Relaxed surfaces of SnFe4Se9 (P-1)

Miller indices refer to the conventional cell with roughly a = 5.8 Å, b = 5.9 Å, c = 29.2 Å, alpha = 93.8°, beta = 86.8°, gamma = 90.0°. A slab's termination, or an adsorbate's site, needn't be the most stable one. Unless it was free, the lattice is the bulk crystal's, which may come from another functional.

A (1-12) slab (48 Fe, 108 Se and 12 Sn atoms), relaxed in r2SCAN+rVV10:
168
Lattice="8.2861 0 0 -0.004 29.6555 0 0 0 26.3904" pbc="T T F"
Se 1.346 5.828 7.144
Se 0.836 23.697 7.188
Se 7.543 6.972 7.326
Se 2.983 10.759 7.31
Sn 2.888 1.489 7.467
Sn 7.335 0.193 7.743
Se 5.929 9.761 7.663
Se 3.083 17.319 7.734
Se 4.222 13.453 7.838
Se 0.984 18.463 7.829
Se 8.045 2.833 7.912
Se 7.531 21.229 8.126
Se 5.886 3.889 8.235
Fe 2.742 23.549 8.264
Fe 7.161 23.66 8.254
Se 4.392 6.767 8.429
Fe 3.877 8.98 8.525
Se 1.551 14.582 8.496
Se 6.599 25.944 8.468
Fe 7.918 8.975 8.579
Fe 4.651 11.428 8.745
Fe 2.261 12.448 8.723
Se 7.609 15.452 8.802
Se 4.922 22.793 8.805
Se 2.78 25.782 8.812
Se 4.943 0.607 9.014
Se 6.101 18.337 8.978
Fe 1.284 20.434 9.131
Fe 5.555 20.56 9.15
Se 2.856 3.553 9.202
Fe 2.28 5.948 9.225
Se 1.755 8.232 9.227
Fe 6.438 5.975 9.309
Se 0.304 11.096 9.397
Se 1.295 0.503 9.523
Se 6.388 12.321 9.797
Fe 3.993 17.464 9.809
Se 3.435 19.762 9.791
Se 4.587 15.119 9.85
Fe 8.168 17.589 9.881
Se 1.866 22.525 10.04
Fe 0.699 2.843 10.125
Se 0.212 5.141 10.108
Fe 4.966 2.83 10.18
Se 6.943 7.991 10.344
Se 7.975 23.733 10.316
Sn 0.63 26.309 10.461
Sn 4.85 26.289 10.497
Se 4.671 9.184 10.624
Fe 2.485 14.412 10.73
Fe 6.684 14.434 10.74
Se 1.936 16.738 10.705
Se 3.09 12.101 10.793
Se 6.977 2.071 11.009
Se 0.338 19.569 10.955
Se 5.402 4.914 11.14
Se 6.383 20.78 11.218
Se 4.816 23.588 11.279
Se 3.184 6.087 11.429
Fe 5.199 11.294 11.541
Se 0.453 13.615 11.57
Sn 2.843 28.935 11.567
Sn 6.915 28.927 11.633
Se 1.601 8.97 11.684
Fe 1.041 11.275 11.65
Se 7.139 16.517 11.716
Se 3.855 1.87 12.012
Se 4.912 17.668 12.009
Fe 2.794 22.847 12.213
Fe 6.857 22.866 12.17
Se 1.65 2.989 12.286
Se 3.321 20.535 12.256
Se 7.25 10.477 12.428
Se 0.101 5.877 12.507
Fe 3.654 8.18 12.489
Fe 7.811 8.181 12.492
Se 5.642 13.392 12.589
Se 2.258 25.246 12.611
Se 3.401 14.563 12.91
Se 0.676 22.081 13.013
Se 1.829 17.461 13.103
Fe 5.385 19.75 13.072
Fe 1.251 19.762 13.076
Se 6.828 25.152 13.128
Fe 2.167 5.091 13.319
Fe 6.3 5.078 13.314
Se 5.723 7.38 13.288
Se 0.719 29.344 13.262
Se 6.876 2.76 13.377
Se 4.151 10.277 13.48
Se 1.909 11.449 13.802
Se 5.289 29.251 13.78
Fe 3.898 16.661 13.901
Fe 8.027 16.66 13.898
Se 7.45 18.963 13.884
Se 0.302 14.364 13.962
Se 4.23 4.306 14.135
Se 5.901 21.852 14.104
Fe 0.695 1.975 14.22
Fe 4.757 1.994 14.178
Se 2.639 7.173 14.381
Se 3.696 22.971 14.378
Se 0.413 8.324 14.675
Fe 6.51 13.566 14.74
Se 5.95 15.871 14.706
Se 7.099 11.226 14.821
Fe 2.352 13.546 14.849
Sn 0.632 25.57 14.757
Sn 4.704 25.561 14.824
Se 4.367 18.754 14.961
Se 2.735 1.252 15.111
Se 1.168 4.06 15.173
Se 2.15 19.927 15.25
Se 7.214 5.271 15.435
Se 0.574 22.77 15.382
Se 4.461 12.74 15.598
Se 5.615 8.103 15.685
Fe 0.868 10.407 15.65
Fe 5.067 10.429 15.66
Se 2.881 15.657 15.766
Sn 2.697 28.208 15.893
Sn 6.918 28.187 15.929
Se 0.608 16.849 16.046
Se 7.863 1.107 16.074
Fe 2.585 22.011 16.211
Se 7.34 19.699 16.282
Fe 6.853 21.998 16.265
Se 5.685 2.316 16.35
Fe 7.669 7.251 16.509
Se 2.965 9.721 16.54
Se 4.117 5.078 16.599
Fe 3.558 7.376 16.581
Se 1.163 12.52 16.593
Se 6.256 24.338 16.868
Se 7.247 13.745 16.993
Fe 1.114 18.865 17.081
Fe 1.997 4.28 17.241
Se 5.797 16.609 17.163
Fe 5.272 18.893 17.166
Se 4.695 21.288 17.188
Fe 6.267 4.406 17.26
Se 1.45 6.504 17.413
Se 2.608 24.234 17.376
Se 2.629 2.048 17.585
Se 8.229 9.388 17.589
Fe 2.901 13.413 17.645
Se 4.768 28.714 17.578
Fe 5.29 12.393 17.667
Fe 7.919 15.866 17.811
Se 6 10.259 17.894
Fe 3.675 15.861 17.865
Se 0.949 28.552 17.922
Se 3.159 18.074 17.961
Fe 0.39 1.18 18.136
Fe 4.81 1.292 18.126
Se 1.665 20.952 18.156
Se 0.021 3.612 18.265
Se 7.792 22.007 18.479
Se 6.567 6.378 18.561
Se 3.329 11.387 18.552
Sn 0.216 24.647 18.647
Se 4.468 7.522 18.657
Se 1.622 15.08 18.727
Sn 4.663 23.352 18.923
Se 4.568 14.082 19.081
Se 0.008 17.869 19.065
Se 6.715 1.144 19.203
Se 6.206 19.013 19.247

A (101) slab (32 Fe, 72 Se and 8 Sn atoms), relaxed in r2SCAN+rVV10 with the first 45 atoms held:
112
Lattice="5.9425 0 0 -1.9408 29.3843 0 0 0 27.1327" pbc="T T F"
Sn 0.427 26.523 11.203
Se 0.13 12.366 11.333
Se 1.289 2.523 11.427
Se -0.247 23.813 11.536
Fe 1.778 8.83 11.592
Se 2.266 15.193 11.735
Se 3.428 5.292 11.848
Fe 3.913 11.656 11.994
Se 4.401 18.022 12.136
Se -0.382 8.118 12.253
Fe 0.106 14.484 12.395
Se 0.591 20.848 12.542
Se 1.753 10.947 12.655
Fe 2.242 17.31 12.797
Se 4.266 2.327 12.853
Se 2.73 23.617 12.963
Se 3.889 13.774 13.056
Se 0.459 5.098 13.218
Fe 4.375 20.139 13.2
Sn 1.651 29.001 13.187
Se 0.082 16.601 13.458
Se 0.93 0.336 13.639
Fe 0.505 2.778 13.611
Se 2.59 7.926 13.616
Fe 0.549 22.967 13.567
Se 2.216 19.427 13.86
Fe 2.617 5.597 14.048
Se 4.726 10.754 14.018
Sn 3.474 26.112 14.041
Se 4.338 22.259 14.28
Se 0.145 25.312 14.267
Fe 4.751 8.425 14.449
Se 0.919 13.581 14.42
Se 2.656 3.261 14.493
Se 3.055 16.408 14.821
Se 4.778 6.095 14.879
Fe 0.944 11.251 14.85
Se -0.755 19.234 15.223
Se 0.969 8.921 15.281
Fe 3.079 14.078 15.252
Se 1.368 22.068 15.609
Se 3.105 11.748 15.683
Fe -0.728 16.904 15.654
Se 3.879 0.018 15.835
Se 5.628 3.07 15.822
Se 4.243 3.34 7.044
Sn 3.604 0.714 7.313
Se 0.518 5.904 7.497
Se 0.932 1.352 7.58
Se 2.612 8.739 7.884
Fe 0.44 3.653 8.024
Se 4.752 11.559 8.279
Fe 2.567 6.448 8.468
Se 0.948 14.377 8.682
Se 2.647 4.103 8.776
Fe 4.695 9.276 8.862
Se 3.083 17.199 9.084
Se 4.772 6.947 9.151
Fe 0.895 12.09 9.246
Se 0.961 9.747 9.543
Se -0.724 20.014 9.483
Fe 3.029 14.911 9.647
Se 3.101 12.569 9.939
Se 1.385 22.812 9.888
Sn 0.605 0.17 10.016
Se 3.889 0.879 9.987
Fe -0.777 17.732 10.049
Se 5.612 3.939 10.121
Se -0.708 15.39 10.341
Fe 1.363 20.549 10.454
Se 1.792 6.729 10.552
Se 1.43 18.211 10.747
Se 2.983 25.821 10.695
Fe 3.478 3.172 10.811
Fe 3.423 23.441 10.882
Se 3.926 9.55 10.951
Se 3.572 21.074 11.12
Fe -0.353 6.01 11.197
Se -0.715 14.581 16.068
Fe 1.405 19.73 16.056
Sn -1.338 28.758 16.101
Se 1.808 5.892 16.278
Fe 3.423 2.362 16.397
Se 1.418 17.411 16.473
Fe 3.506 22.543 16.517
Se 3.11 24.993 16.579
Se 3.937 8.718 16.676
Fe 5.544 5.221 16.795
Se 3.552 20.226 16.872
Sn 0.436 25.729 17.009
Se 0.125 11.548 17.074
Se 1.284 1.761 17.229
Fe 1.729 8.062 17.207
Se -0.265 23.008 17.218
Se 2.252 14.373 17.469
Se 3.491 4.392 17.557
Fe 3.862 10.891 17.61
Se 4.387 17.187 17.864
Se -0.357 7.267 17.981
Fe 0.046 13.719 17.999
Se 0.583 20.035 18.301
Se 1.779 10.104 18.383
Fe 2.179 16.537 18.397
Se 3.911 12.934 18.779
Fe 4.316 19.339 18.794
Se 2.679 22.756 18.78
Se 0.099 15.756 19.178
Fe 0.415 22.229 19.191
Sn 3.511 25.291 19.509
Se 2.227 18.564 19.582
Se 4.353 21.33 19.99
Se 0.009 24.426 20.034

A (11-2) slab (48 Fe, 108 Se and 12 Sn atoms), relaxed in r2SCAN+rVV10:
168
Lattice="8.2798 0 0 -2.2879 30.2016 0 0 0 25.9537" pbc="T T F"
Se 3.558 8.103 7.068
Se -0.099 25.191 7.144
Se 6.813 16.393 7.286
Se 6.447 22.023 7.29
Se 0.571 9.161 7.365
Se 0.539 14.994 7.396
Se -1.481 30.131 7.396
Se 2.305 5.506 7.735
Se -0.271 18.804 7.746
Se 4.213 0.924 7.824
Se 2.162 12.208 7.925
Se 2.019 18.016 8.017
Fe 2.667 9.958 8.16
Sn 0.132 27.94 8.154
Fe 6.895 9.843 8.305
Se 1.359 22.158 8.289
Sn 4.628 28.808 8.302
Se 3.713 15.232 8.435
Fe -1.202 23.781 8.441
Se 4.949 4.347 8.515
Fe 1.876 7.574 8.547
Fe 4.265 6.505 8.59
Se 3.583 21.236 8.716
Se 7.229 3.636 8.786
Se 4.801 10.76 8.756
Fe 4.196 13.016 8.834
Fe 0.137 13.093 8.788
Fe 1.172 24.32 8.8
Se 5.075 18.421 8.892
Se 2.955 25.609 8.879
Se 6.215 7.881 9.223
Se 6.307 13.867 9.395
Fe 1.616 16.021 9.352
Fe 5.838 16.208 9.36
Sn 2.232 1.05 9.506
Se 5.136 24.346 9.473
Sn 6.187 1.216 9.605
Se 1.956 3.979 9.716
Se 0.159 6.712 9.683
Se 6.633 21.438 9.701
Se -0.403 11.069 9.888
Fe -1.063 19.047 9.907
Fe 3.048 19.188 9.902
Se -1.894 27.652 9.995
Se -0.394 16.854 10.163
Se 1.882 9.872 10.273
Se 1.141 14.1 10.533
Fe 0.494 22.362 10.5
Se 3.43 6.976 10.639
Se 1.003 20.023 10.626
Fe 4.582 22.325 10.568
Se -0.132 24.678 10.55
Se 1.62 27.949 10.57
Fe -0.116 4.658 10.711
Fe 4.02 4.674 10.72
Se 3.386 12.945 10.912
Se 2.635 17.219 11.071
Fe 2.087 25.541 11.117
Fe 6.115 25.554 11.246
Se 4.944 10.136 11.335
Se 2.556 23.216 11.285
Se 4.572 2.336 11.395
Fe 1.319 7.832 11.362
Se 6.081 5.494 11.511
Fe 5.489 7.844 11.455
Se 4.857 16.096 11.465
Se 4.094 20.314 11.679
Se -0.001 2.491 11.832
Se 6.449 13.275 11.93
Se 4.092 26.368 12
Fe 2.9 10.963 12.09
Fe 7.018 10.992 12.079
Se 6.323 19.184 12.067
Se 7.561 8.701 12.187
Sn -0.119 29.142 12.239
Se 5.64 23.497 12.345
Sn 3.941 29.145 12.342
Se 0.846 5.794 12.567
Se -0.341 16.363 12.577
Fe 0.236 14.085 12.691
Fe 4.392 14.111 12.668
Se -0.415 22.343 12.728
Se 0.826 11.808 12.838
Se 3.06 4.688 12.876
Se 1.148 19.505 13.115
Se -1.086 26.626 13.077
Se 2.389 8.97 13.226
Fe 1.738 17.229 13.263
Fe 5.862 17.202 13.285
Se 2.315 14.951 13.377
Se 1.128 25.519 13.386
Sn 6.312 2.168 13.612
Se 4.613 7.817 13.608
Sn 2.092 2.172 13.714
Se 2.693 22.613 13.767
Se 3.93 12.13 13.886
Fe 3.236 20.322 13.875
Fe -0.926 20.35 13.863
Se 6.162 4.945 13.953
Se 3.805 18.038 14.024
Se 1.975 28.823 14.122
Se 6.159 10.999 14.275
Se 4.173 25.82 14.443
Se 5.397 15.218 14.489
Fe 4.765 23.469 14.499
Se 5.309 21.177 14.619
Fe 0.655 23.482 14.592
Se 5.682 28.978 14.559
Fe 4.138 5.759 14.707
Se -0.582 8.098 14.669
Fe -0.113 5.772 14.836
Se -0.661 14.095 14.882
Se 6.867 18.369 15.042
Fe 6.234 26.64 15.233
Fe 2.09 26.656 15.243
Se 0.971 11.291 15.328
Se -1.456 24.337 15.315
Se 0.354 3.364 15.383
Se 2.106 6.636 15.403
Fe 5.672 8.988 15.385
Se 0.833 17.214 15.42
Fe 1.48 8.952 15.454
Se 0.092 21.442 15.681
Se 2.368 14.459 15.791
Se 3.868 3.661 15.958
Fe 3.037 12.266 16.047
Fe 7.206 12.126 16.052
Se 2.377 20.245 16.065
Se 0.018 27.334 16.238
Se 3.621 9.876 16.253
Se 1.815 24.601 16.271
Sn 4.067 30.097 16.349
Sn 2.03 0.062 16.448
Se 5.118 6.967 16.481
Fe 4.415 15.105 16.593
Fe 0.357 15.292 16.602
Se 3.947 17.447 16.558
Se 4.038 23.433 16.731
Se 7.299 5.704 17.074
Se 5.179 12.892 17.061
Fe 6.058 18.297 17.12
Fe 0.802 6.993 17.153
Se 6.671 10.077 17.238
Fe 1.837 18.22 17.166
Se 5.453 20.553 17.198
Se 3.025 27.678 17.168
Fe 0.098 23.74 17.407
Fe 5.989 24.809 17.363
Se 5.305 26.966 17.438
Fe 3.176 7.533 17.513
Se 6.541 16.082 17.518
Fe 3.359 21.471 17.649
Sn 5.625 2.505 17.651
Se 0.615 9.155 17.665
Sn 1.841 3.374 17.8
Fe -0.693 21.356 17.793
Se -0.045 13.298 17.937
Se -0.188 19.105 18.029
Se 0.049 0.188 18.129
Se 2.245 12.51 18.208
Se -0.331 25.808 18.219
Se 3.455 1.182 18.558
Se 1.435 16.319 18.557
Se 1.403 22.153 18.589
Se 3.806 9.291 18.663
Se 3.441 14.92 18.667
Se 2.073 6.123 18.81
Se -1.584 23.21 18.886

A (11-1) slab (48 Fe, 108 Se and 12 Sn atoms), relaxed in r2SCAN+rVV10 with the first 60 atoms held:
168
Lattice="8.2798 0 0 1.7301 29.3619 0 0 0 26.1829" pbc="T T F"
Se 2.74 22.081 10.836
Se 9.463 24.968 10.831
Se 5.052 6.073 11.248
Se 3.496 8.96 11.243
Se 7.247 4.936 11.455
Fe 2.952 11.255 11.458
Fe 7.092 11.256 11.458
Se 6.916 17.636 11.478
Se 5.358 20.522 11.494
Se 2.409 13.551 11.674
Se 9.13 16.435 11.69
Fe 4.813 22.818 11.71
Fe 8.955 22.816 11.708
Sn 2.064 2.332 11.812
Sn 6.268 2.329 11.852
Se 4.249 25.119 11.928
Se 2.118 28.16 11.924
Se 6.586 9.106 12.316
Se 5.026 11.989 12.331
Se 5.811 28.234 12.413
Se 2.098 5.069 12.481
Se 0.519 7.903 12.532
Fe 4.483 14.285 12.547
Fe 8.623 14.285 12.547
Se 8.447 20.668 12.567
Se 6.885 23.552 12.584
Se 3.94 16.581 12.763
Se 2.382 19.465 12.779
Fe 2.164 25.845 12.807
Fe 6.355 25.84 12.761
Fe 4.143 5.761 13.422
Fe 8.333 5.756 13.376
Se 8.116 12.135 13.403
Se 6.557 15.019 13.42
Se 3.613 8.048 13.599
Se 2.05 10.933 13.616
Fe 1.874 17.315 13.636
Fe 6.014 17.316 13.636
Se 1.699 23.697 13.651
Se 8.399 26.531 13.702
Se 4.686 3.367 13.769
Se 5.471 19.612 13.852
Se 3.912 22.495 13.867
Se 8.38 3.44 14.259
Se 6.248 6.481 14.255
Sn 4.229 29.271 14.331
Sn 8.433 29.269 14.371
Fe 1.543 8.784 14.475
Fe 5.684 8.783 14.473
Se 1.367 15.165 14.492
Se 8.089 18.05 14.509
Se 5.139 11.078 14.688
Se 3.581 13.965 14.705
Fe 3.405 20.345 14.725
Fe 7.545 20.345 14.725
Se 3.25 26.665 14.727
Se 7.001 22.641 14.94
Se 5.445 25.527 14.934
Se 7.758 9.52 15.347
Se 1.034 6.633 15.352
Se 0.808 5.265 7.141
Se 3.086 4.581 7.199
Se 1.016 12.108 7.222
Se 2.672 17.034 7.421
Se 8.036 9.399 7.545
Se 4.785 15.898 7.522
Se 2.872 23.691 7.506
Se 6.36 13.082 7.63
Se 1.591 20.991 7.789
Se 8.203 24.71 7.845
Sn 2.559 1.929 7.939
Se 6.236 27.592 7.956
Se 6.17 4.692 8.122
Se 2.385 8.223 8.125
Se 1.81 27.706 8.217
Sn 6.371 2.049 8.251
Se 4.632 7.406 8.389
Se 4.238 19.766 8.374
Fe 1.711 10.333 8.523
Fe 8.416 13.799 8.545
Fe 7.626 11.349 8.613
Fe 4.374 13.8 8.596
Se 7.929 16.018 8.61
Se 6.47 18.901 8.63
Fe 3.56 21.884 8.748
Fe 1.985 25.425 8.732
Fe 6.205 25.365 8.836
Fe 9.464 22.957 8.855
Se 3.707 11.617 9.244
Fe 4.104 5.244 9.26
Fe 8.245 5.227 9.274
Se 2.255 14.491 9.302
Se 7.663 7.567 9.449
Se 0.479 2.851 9.462
Fe 1.751 16.794 9.495
Se 5.561 23.162 9.483
Se 5.899 10.377 9.602
Fe 5.885 16.725 9.563
Se 4.097 25.958 9.6
Se 1.21 19.14 9.693
Sn 8.047 28.587 9.729
Se 7.747 21.94 9.839
Sn 3.902 28.647 9.89
Se 4.117 2.941 10.027
Se 2.026 5.919 10.143
Fe 1.464 8.23 10.362
Fe 5.56 8.229 10.396
Se 5.359 14.634 10.428
Se 3.829 17.472 10.427
Se 0.877 10.514 10.608
Se 7.618 13.423 10.623
Fe 3.312 19.781 10.61
Fe 7.41 19.772 10.635
Se 7.233 26.093 10.661
Se 3.264 5.508 15.522
Fe 3.087 11.828 15.548
Fe 7.186 11.82 15.573
Se 2.879 18.178 15.56
Se 1.34 21.086 15.575
Se 6.668 14.129 15.756
Se 5.138 16.966 15.755
Fe 4.938 23.372 15.787
Fe 9.034 23.37 15.821
Se 8.472 25.682 16.04
Se 6.381 28.66 16.156
Sn 6.596 2.953 16.293
Se 2.75 9.661 16.344
Sn 2.45 3.014 16.454
Se 1.007 12.46 16.49
Se 6.4 5.643 16.583
Fe 4.612 14.875 16.62
Se 4.599 21.224 16.581
Se 4.936 8.439 16.7
Fe 8.747 14.807 16.688
Se 2.835 24.034 16.734
Se 1.739 28.75 16.721
Se 8.242 17.11 16.881
Se 6.79 19.984 16.939
Fe 2.253 26.374 16.909
Fe 6.393 26.356 16.923
Fe 4.293 6.235 17.347
Fe 1.033 8.644 17.328
Fe 6.938 9.717 17.435
Fe 8.513 6.176 17.451
Se 4.028 12.699 17.553
Se 2.568 15.582 17.573
Fe 2.082 17.801 17.638
Fe 6.123 17.801 17.587
Fe 2.871 20.251 17.57
Fe 8.787 21.268 17.66
Se 6.26 11.835 17.809
Se 5.865 24.194 17.794
Sn 2.396 0.19 17.932
Se 0.407 3.895 17.966
Se 8.112 23.377 18.058
Se 4.328 26.908 18.061
Sn 6.209 0.31 18.244
Se 4.262 4.009 18.227
Se 2.295 6.891 18.338
Se 0.626 10.61 18.394
Se 4.138 18.519 18.553
Se 2.462 22.201 18.638
Se 7.625 7.909 18.677
Se 5.712 15.703 18.661
Se 7.825 14.566 18.762
Se 1.202 19.492 18.961
Se 9.689 26.336 19.042
Se 7.412 27.019 18.984
